Relaxed crystal structures

PbCeCl6 (P-31c), relaxed in r2SCAN+rVV10:
{"group": "P-31c", "cell": {"a": 6.624, "c": 12.648}, "sites": [["Pb", "2b", 0, 0, 0], ["Ce", "2c", "1/3", "2/3", 0.25], ["Cl", "12i", -0.0015, 0.3534, 0.1302]]}

NaTaCl6 (P-31c), relaxed in r2SCAN+rVV10:
{"group": "P-31c", "cell": {"a": 6.33, "c": 11.758}, "sites": [["Na", "2b", 0, 0, 0], ["Ta", "2c", "1/3", "2/3", 0.25], ["Cl", "12i", 0.0229, 0.3679, 0.1348]]}

CsTaCl6 (F-43m), relaxed in r2SCAN+rVV10:
{"group": "F-43m", "cell": {"a": 10.117}, "sites": [["Cs", "4c", 0.25, 0.25, 0.25], ["Ta", "4a", 0, 0, 0], ["Cl", "24f", 0.2333, 0, 0]]}

BaHfCl6 (F-43m), relaxed in r2SCAN+rVV10:
{"group": "F-43m", "cell": {"a": 9.758}, "sites": [["Ba", "4c", 0.25, 0.25, 0.25], ["Hf", "4a", 0, 0, 0], ["Cl", "24f", 0.2496, 0, 0]]}

YAlCl6 (Cc), relaxed in r2SCAN+rVV10:
{"group": "Cc", "cell": {"a": 9.567, "b": 17.339, "c": 6.565, "beta": 100.1}, "sites": [["Y", "4a", 0, 0.0615, 0.75], ["Al", "4a", 0.3508, 0.2204, 0.9239], ["Cl", "4a", 0.1568, 0.9533, 0.9638], ["Cl", "4a", 0.844, 0.0469, 0.0386], ["Cl", "4a", 0.1493, 0.1688, 0.9843], ["Cl", "4a", 0.3164, 0.3384, 0.0391], ["Cl", "4a", 0.5184, 0.1654, 0.1161], ["Cl", "4a", 0.3543, 0.2236, 0.6063]]}

YAlCl6 (P312), relaxed in r2SCAN+rVV10:
{"group": "P312", "cell": {"a": 6.392, "c": 5.941}, "sites": [["Y", "1a", 0, 0, 0], ["Al", "1c", "1/3", "2/3", 0], ["Cl", "6l", 0.0387, 0.3691, 0.2314]]}

LuAlCl6 (R3), relaxed in r2SCAN+rVV10:
{"group": "R3", "cell": {"a": 6.304, "c": 17.435}, "sites": [["Lu", "3a", 0, 0, 0], ["Al", "3a", 0, 0, 0.3319], ["Cl", "9b", 0.0349, 0.3649, 0.0773], ["Cl", "9b", 0.3228, 0.3615, 0.92]]}

LuAlCl6 (C2), relaxed in r2SCAN+rVV10:
{"group": "C2", "cell": {"a": 6.306, "b": 10.925, "c": 6.19, "beta": 109.68}, "sites": [["Lu", "2a", 0, 0.1667, 0], ["Al", "2a", 0, 0.8345, 0], ["Cl", "4c", 0.2212, 0.9861, 0.2385], ["Cl", "4c", 0.2756, 0.3314, 0.231], ["Cl", "4c", 0.7328, 0.1855, 0.236]]}

LuAlCl6 (Pnn2), relaxed in r2SCAN+rVV10:
{"group": "Pnn2", "cell": {"a": 6.04, "b": 5.786, "c": 10.713}, "sites": [["Lu", "2a", 0, 0, 0], ["Al", "2a", 0, 0, 0.3436], ["Cl", "4c", 0.1612, 0.224, 0.1886], ["Cl", "4c", 0.1871, 0.2598, 0.8383], ["Cl", "4c", 0.158, 0.2239, 0.5006]]}

AcAlCl6 (R3), relaxed in r2SCAN+rVV10:
{"group": "R3", "cell": {"a": 6.709, "c": 15.697}, "sites": [["Ac", "3a", 0, 0, 0], ["Al", "3a", 0, 0, 0.2716], ["Cl", "9b", 0.0189, 0.4352, 0.0236], ["Cl", "9b", 0.2585, 0.3521, 0.8561]]}

AcAlCl6 (Cc), relaxed in r2SCAN+rVV10:
{"group": "Ia", "cell": {"a": 9.924, "b": 18.696, "c": 6.729, "beta": 115.53}, "sites": [["Ac", "4a", 0, 0.8286, 0], ["Al", "4a", 0.1425, 0.9982, -0.0022], ["Cl", "4a", 0.1728, 0.7877, 0.4526], ["Cl", "4a", 0.8258, 0.7118, 0.0477], ["Cl", "4a", 0.0922, 0.9735, 0.2721], ["Cl", "4a", -0.0619, 0.9717, 0.7152], ["Cl", "4a", 0.2826, 0.909, 0.0043], ["Cl", "4a", 0.2084, 0.1066, 0.9966]]}

GaSbCl6 (Cc), relaxed in r2SCAN+rVV10:
{"group": "Ia", "cell": {"a": 10.859, "b": 16.758, "c": 6.572, "beta": 117.7}, "sites": [["Sb", "4a", 0, 0.8263, 0], ["Ga", "4a", -0.0443, 0.0381, 0.0639], ["Cl", "4a", 0.1471, 0.8096, 0.4082], ["Cl", "4a", 0.8452, 0.7216, -0.0206], ["Cl", "4a", 0.1434, 0.0376, 0.3829], ["Cl", "4a", 0.9912, 1.0099, 0.7747], ["Cl", "4a", 0.313, 0.8668, 0.0181], ["Cl", "4a", 0.3417, 0.0797, 0.0745]]}
